Relaxed structures from a DFT study of an O vacancy near the interface of amorphous SiO2 on amorphous InGaZnO4 (model 2)

They can include metastable forms and reference structures, such as a clean host or a free molecule. Learned potentials proposed many of the starting structures, and made any amorphous part.

A periodic cell (Ga40In40O299Si70Zn40), relaxed in HSE06:
489
Lattice="11 11 0 -11 11 0 0 0 26.7144" pbc="T T T"
In -2.649 5.697 0.056
O -7.469 9.068 0.125
In -0.014 9.056 0.077
O 3.531 9.081 0.128
O -4.061 12.407 0.117
O 6.957 12.41 0.138
In -2.67 16.689 0.051
In -0.001 20.039 0.082
Zn -1.994 12.154 0.196
Zn 9.017 12.157 0.214
O -3.765 3.899 0.529
O -3.798 14.902 0.525
Zn -0.271 3.518 0.629
Zn -0.301 14.518 0.641
O -4.28 6.866 0.738
O 6.706 6.878 0.727
O -4.191 9.437 0.905
O 6.819 9.444 0.915
Zn -5.126 11.1 0.93
Zn 5.88 11.107 0.944
O -1.261 10.565 0.984
O 9.753 10.561 0.991
Ga -8.45 10.536 1.101
Ga 2.537 10.557 1.106
Zn 2.666 7.599 1.22
Zn 2.676 18.579 1.231
O -1.237 7.874 1.343
O -1.224 18.862 1.354
O 3.955 6.273 1.694
O -1.527 13.395 1.733
O 3.973 17.271 1.717
O -1.486 2.406 1.759
Zn 2.381 2.572 1.762
O 1.463 9.198 1.808
O -6.767 11.034 1.799
O 4.227 11.051 1.795
Zn 2.303 13.597 1.759
O 1.466 20.191 1.81
O 1.016 4.074 2.047
O -1.945 5.338 2.066
O 0.947 15.089 2.072
O -2.004 16.341 2.065
O -9.352 11.869 2.155
O 1.634 11.872 2.167
In -2.504 9.248 2.272
In 8.515 9.241 2.266
Zn -0.43 0.757 2.428
Zn -0.305 6.576 2.358
Zn -0.451 11.767 2.428
Zn -0.303 17.544 2.369
In -3.093 3.436 2.592
In -5.262 6.656 2.598
In 5.723 6.659 2.57
In -3.114 14.428 2.581
O 1.484 6.868 2.935
O 1.497 17.855 2.942
O -7.472 14.365 3.038
O 3.507 14.368 2.977
In 2.809 5.281 3.163
In 2.847 16.286 3.21
O -4.388 13.015 3.388
O 6.606 13.045 3.401
O -3.535 7.643 3.455
O 7.434 7.637 3.475
Ga -6.437 10.276 3.478
Ga 4.54 10.313 3.473
O -2.071 10.814 3.546
O 8.919 10.817 3.542
O -4.24 5.074 3.648
Ga 1.629 8.622 3.637
Ga 1.642 19.606 3.636
O -7.464 8.774 3.73
O -4.3 16.065 3.671
In 0.091 3.627 3.846
Ga -2.512 5.987 3.815
O 3.52 8.815 3.765
O -4.642 10.196 3.77
O 6.339 10.236 3.759
Ga -2.533 16.973 3.83
In 0.053 14.656 3.9
Zn -6.17 13.392 4.043
Zn 4.799 13.427 4.023
O 0.165 1.649 4.222
O 0.13 12.666 4.201
Zn -9.081 11.829 4.266
Zn 1.901 11.867 4.307
O -1.842 4.055 4.378
O 4.366 6.311 4.391
O -0.934 6.706 4.418
Ga -3.637 11.666 4.438
Ga 7.362 11.693 4.428
O -1.908 15.072 4.379
O 4.446 17.275 4.426
O -0.934 17.692 4.389
O -7.138 11.635 4.51
O 3.865 11.651 4.545
O 0.917 10.037 4.621
O 0.92 21.02 4.618
O 1.565 4.663 5.082
Zn -4.123 8.682 5.118
Zn 6.887 8.755 5.07
Zn -0.901 11.133 5.143
Zn 10.1 11.105 5.138
O 1.545 15.692 5.091
Ga 5.736 16.149 5.335
Ga -5.4 16.213 5.268
Ga -7.278 7.729 5.467
O 1.766 7.801 5.541
Ga 3.69 7.762 5.484
O 1.795 18.808 5.548
O 8.638 12.337 5.649
O 4.56 14.673 5.595
O -2.376 12.324 5.665
O -6.342 14.67 5.675
O -5.968 9.019 5.981
O 5.1 8.96 5.986
Ga 2.783 3.655 6.15
In 0.238 6.37 6.12
O -4.364 6.71 6.144
O 8.319 9.533 6.103
O -2.731 9.56 6.143
Ga 2.766 14.654 6.133
In 0.262 17.397 6.105
O -4.838 12 6.227
O 2.257 12.876 6.229
O -4.39 17.48 6.182
O 6.201 11.946 6.259
O -8.625 12.851 6.275
In -1.978 3.238 6.392
O -3.951 4.208 6.405
In -2.165 14.258 6.423
Ga 1.094 9.509 6.467
In 4.371 11.016 6.527
In -6.675 11.076 6.529
Ga 1.097 20.509 6.475
O -10.986 11.007 6.914
O 0.001 10.987 6.923
O 3.946 6.698 7.03
O 3.954 17.698 7.045
O -1.451 5.301 7.082
O -1.371 16.411 7.105
O 2.737 9.844 7.229
Zn -4.773 13.783 7.215
Ga -3.265 5.774 7.327
O -8.299 9.906 7.275
Zn -3.169 11.347 7.299
Zn 7.9 11.363 7.291
Zn 6.176 13.676 7.288
Ga -3.236 16.616 7.338
Ga 0.906 1.519 7.406
O -0.124 3.03 7.371
O -0.134 8.341 7.443
Ga 0.816 12.553 7.388
O -0.27 14.022 7.365
O -0.134 19.345 7.443
Zn -5.44 7.742 7.503
Zn 5.607 7.668 7.512
Ga -1.96 8.82 7.597
Ga -1.981 19.763 7.58
O 2.806 4.152 7.899
O 2.805 15.131 7.893
O 8.06 13.26 8.134
O 1.039 6.109 8.166
O -3.037 13.15 8.223
O 1.074 17.12 8.2
O -2.779 7.359 8.341
O -2.882 18.336 8.302
Ga 2.946 5.987 8.373
Ga 2.962 16.963 8.378
Zn -0.07 4.535 8.598
O -6.575 11.613 8.598
O 4.392 11.613 8.582
Zn -0.1 15.558 8.552
O -2.633 10.074 8.821
O 8.372 10.071 8.779
Zn -7.66 13.535 8.877
Zn 3.309 13.517 8.871
O -5.612 14.103 8.93
O 5.42 8.733 9.039
O 5.399 14.064 9.008
O -3.815 5.233 9.073
O -5.573 8.741 9.065
O -9.339 12.492 9.085
O 1.606 12.513 9.054
O -3.815 16.184 9.097
Ga 0.633 7.826 9.23
In -7.445 9.709 9.182
In 3.546 9.686 9.164
Ga 0.653 18.819 9.229
O 2.544 7.74 9.542
O 2.567 18.759 9.573
Ga -2.393 2.692 9.815
O 4.161 5.782 9.81
Ga -2.307 6.18 9.827
Ga -2.4 13.692 9.837
O 4.162 16.762 9.819
Ga -2.327 17.189 9.812
Ga -5.387 15.636 9.934
Ga 5.643 15.651 9.923
O 0.478 9.576 10.045
Zn 9.815 10.556 10.019
O 0.487 20.57 10.048
O -1.501 4.383 10.13
Zn -1.197 10.573 10.055
O -1.509 15.389 10.128
O -1.042 1.494 10.172
O -0.697 7.08 10.241
O -1.051 12.504 10.226
O -0.738 18.12 10.201
In -3.979 8.97 10.321
In 7.007 8.968 10.302
In -5.648 12.38 10.349
In 5.274 12.353 10.398
Ga 0.682 1.981 10.535
Ga 0.682 12.994 10.541
O 3.694 13.632 10.847
O -7.216 13.69 10.839
O 1.057 3.771 10.915
O 1.047 14.778 10.934
O 3.463 10.542 11.045
O -7.543 10.554 11.063
O -3.659 13.173 11.129
O 7.358 13.157 11.102
Ga 3.677 18.078 11.149
O -3.144 7.132 11.183
Ga 3.676 7.065 11.152
O -3.161 18.14 11.171
O 6.079 10.65 11.284
O -4.916 10.659 11.289
O 8.694 9.742 11.525
O -2.303 9.736 11.561
Ga 2.759 3.875 11.695
In -9.448 10.091 11.746
In 1.549 10.093 11.74
Ga 2.75 14.889 11.697
O 5.921 15.749 11.75
O -5.093 15.756 11.758
Zn -0.413 4.664 11.921
O -5.721 7.871 11.883
O 5.27 7.87 11.884
Zn -0.431 15.668 11.912
O 0.917 1.086 12.11
O 0.935 12.087 12.112
In -1.371 18.956 12.233
O 2.988 5.655 12.255
In -1.367 7.945 12.256
O 2.676 8.241 12.276
O 2.994 16.665 12.254
O 2.69 19.25 12.304
In 7.606 11.402 12.436
In -3.404 11.402 12.465
In -6.628 9.651 12.747
Zn -4.1 14.399 12.698
Zn 6.923 14.39 12.677
O -0.247 6.304 12.839
In -4.333 6.423 12.773
In 4.361 9.637 12.752
O -0.244 17.32 12.804
In -4.333 17.427 12.772
Zn 1.441 7.031 13.186
Zn 1.44 18.041 13.188
O 0.291 9.051 13.297
O 0.286 20.057 13.299
O 2.639 3.387 13.464
O -4.806 12.836 13.523
O 6.186 12.83 13.488
O 2.637 14.404 13.469
O -0.653 3.443 13.624
O -2.918 4.713 13.559
O -0.664 14.453 13.623
O -2.931 15.721 13.575
O -2.857 7.568 13.84
O -8.577 10.481 13.802
O 2.436 10.456 13.794
O -2.854 18.578 13.826
In 0.968 2.096 13.891
O -2.048 11.674 13.88
O 8.938 11.662 13.874
In 0.961 13.115 13.883
O -5.409 10.472 14.168
O 5.578 10.474 14.163
In 3.469 5.072 14.276
In 3.469 16.087 14.277
O -5.721 6.216 14.423
O 5.275 6.211 14.418
Si 1.127 9.838 14.479
Si 1.121 20.847 14.481
Si -1.821 4.071 14.59
Si -1.829 15.072 14.597
Si 5.609 11.979 14.749
Si -5.384 11.973 14.771
O 0.161 11.048 14.998
O -10.851 11.054 15
O 2.172 6.489 15.079
O 2.167 17.499 15.082
Si -1.477 10.947 15.164
Si 9.512 10.945 15.162
O 4.163 12.531 15.237
O -6.832 12.516 15.259
O -2.681 2.995 15.449
Si -2.841 8.082 15.372
O 8.992 9.445 15.371
O -2.011 9.451 15.366
Si -2.842 19.08 15.362
O -2.684 13.994 15.458
O -6.976 8.226 15.625
O 4.023 8.22 15.622
O 1.649 2.441 15.737
Si -5.703 7.23 15.72
Si 5.296 7.226 15.714
O 1.43 8.895 15.747
O 1.641 13.442 15.732
O 1.43 19.904 15.749
O -1.138 4.987 15.765
O -4.404 8.144 15.817
O 6.592 8.144 15.8
O -1.136 15.984 15.769
Si 2.518 7.754 16.049
O 6.596 12.122 16.039
O -4.394 12.106 16.06
Si -7.829 13.4 16.145
Si 3.166 13.406 16.133
Si 2.517 18.762 16.051
O 3.879 3.975 16.163
O 3.871 14.982 16.161
O -2.165 7.185 16.511
O -1.811 11.747 16.518
O 9.173 11.745 16.514
Si -3.012 12.818 16.508
Si 7.979 12.823 16.498
O -2.178 18.176 16.502
O -5.911 6.212 16.961
O 5.098 6.208 16.958
Si -1.601 5.801 17.088
Si -1.603 16.802 17.089
Si 4.66 4.731 17.429
Si 4.654 15.733 17.428
O 2.542 7.495 17.626
O 2.54 18.503 17.627
O -7.821 12.951 17.683
O 3.177 12.95 17.669
O -5.07 14.879 17.846
O 5.926 14.882 17.838
O -2.741 5.02 17.924
O -2.737 16.017 17.93
O -3.041 13.38 18.02
O 7.951 13.383 18.011
O -0.445 6.16 18.161
O -0.449 17.173 18.159
O 0.764 0.781 18.417
O 0.765 11.781 18.412
Si -3.605 3.8 18.516
Si -3.6 14.797 18.522
O 3.655 4.823 18.66
O 3.656 15.819 18.665
Si -8.966 12.765 18.797
Si 2.036 12.766 18.787
Si 2.576 7.909 19.187
Si 2.578 18.909 19.19
O 1.417 3.177 19.275
O -1.114 9.775 19.253
O 1.418 14.177 19.27
O -1.119 20.777 19.257
O -8.007 9.444 19.441
O 2.992 9.446 19.433
Si -0.126 11.048 19.563
Si 10.87 11.048 19.566
Si -0.14 6.542 19.711
Si -0.141 17.544 19.712
O 1.132 7.525 19.77
O 1.136 18.52 19.776
O 3.648 7.042 20.005
O -8.093 12.065 19.972
O 2.912 12.068 19.959
O 3.654 18.04 20.003
O -3.66 3.841 20.122
O -3.655 14.838 20.128
Si 3.806 5.454 20.151
Si 3.804 16.452 20.155
O -1.057 1.133 20.353
O -1.301 7.427 20.431
O -1.056 12.13 20.35
O -1.299 18.43 20.436
O 0.138 5.146 20.502
Si -8.429 10.587 20.518
Si 2.576 10.591 20.509
O 0.131 16.142 20.495
Si -1.693 8.991 20.595
O -10.025 10.498 20.626
O 0.98 10.504 20.625
Si -1.693 19.992 20.601
Si 1.272 3.993 20.664
Si 1.267 14.992 20.659
O 5.258 16.248 20.749
O -5.736 16.257 20.734
O 2.664 4.744 21.033
O -3.282 9.055 20.954
O 7.718 9.055 20.964
O 2.656 15.747 21.033
Si -4.511 15.444 21.363
Si 6.491 15.438 21.367
O 0.999 2.878 21.798
O -1.162 9.977 21.827
O 9.838 9.981 21.831
Si -1.585 11.587 21.79
Si 9.414 11.591 21.793
O 0.994 13.877 21.793
O -3.203 11.537 21.898
O 7.795 11.538 21.902
O -7.788 10.442 21.963
O 3.225 10.451 21.95
O -3.631 5.455 22.226
Si -3.731 10.012 22.216
Si 7.272 10.012 22.227
O -5.148 14.257 22.247
O -3.637 16.462 22.224
O -5.322 9.889 22.301
O 5.683 9.881 22.32
O 5.868 14.247 22.254
O -0.946 1.521 22.939
O -0.944 12.515 22.937
Si -6.582 10.602 22.998
Si 4.419 10.602 23
Si 0.47 2.275 23.189
Si 0.468 13.275 23.186
O -1.373 4.984 23.407
O -2.186 7.389 23.365
O -6.148 12.11 23.351
O 4.862 12.105 23.361
O -1.383 15.988 23.411
O -2.189 18.395 23.368
Si -2.737 5.865 23.503
Si -2.744 16.872 23.502
Si -5.717 13.632 23.6
Si 5.3 13.627 23.609
O -3.14 9.717 23.705
O 7.871 9.726 23.714
O -9.613 12.229 24.036
O 1.391 12.235 24.034
O 0.477 3.489 24.236
O -7.066 14.365 24.174
O 3.953 14.364 24.181
O 0.465 14.489 24.232
O 0.938 6.013 24.288
O 0.932 17.008 24.297
Si -2.125 8.645 24.385
O -7.066 9.908 24.36
O 3.91 9.91 24.353
Si -2.118 19.648 24.39
Si -0.22 4.901 24.507
Si -0.231 15.899 24.511
O -4.57 13.806 24.741
O 6.45 13.794 24.749
O 3.223 7.361 24.801
O 3.211 18.362 24.788
O -3.464 5.608 24.89
O -0.695 9.149 24.854
O -3.48 16.619 24.885
O -0.685 20.142 24.861
Si 2.059 6.393 25.39
Si -6.989 8.656 25.363
Si 4.009 8.668 25.366
Si 2.06 17.388 25.39
O -5.415 8.29 25.466
O 5.589 8.327 25.463
Si 1.206 1.287 25.661
Si 3.447 3.534 25.702
Si 1.208 12.297 25.659
Si 3.465 14.536 25.71
O -2.836 8.146 25.784
O -2.832 19.153 25.79
O 2.763 4.98 25.905
O 2.777 15.981 25.904
O -0.776 4.912 26.05
O -0.793 15.91 26.051
O -0.214 1.845 26.192
O -0.211 12.851 26.192
O 2.364 2.392 26.255
O -9.458 10.833 26.267
O 1.539 10.841 26.266
O 2.371 13.398 26.255
Si -4.668 13.867 26.359
Si 6.352 13.869 26.367
Si -4.25 8.21 26.548
Si 6.751 8.227 26.546
O 1.311 7.169 26.588
O 1.318 18.16 26.595
O -6.265 14.168 26.657
O 4.757 14.174 26.66
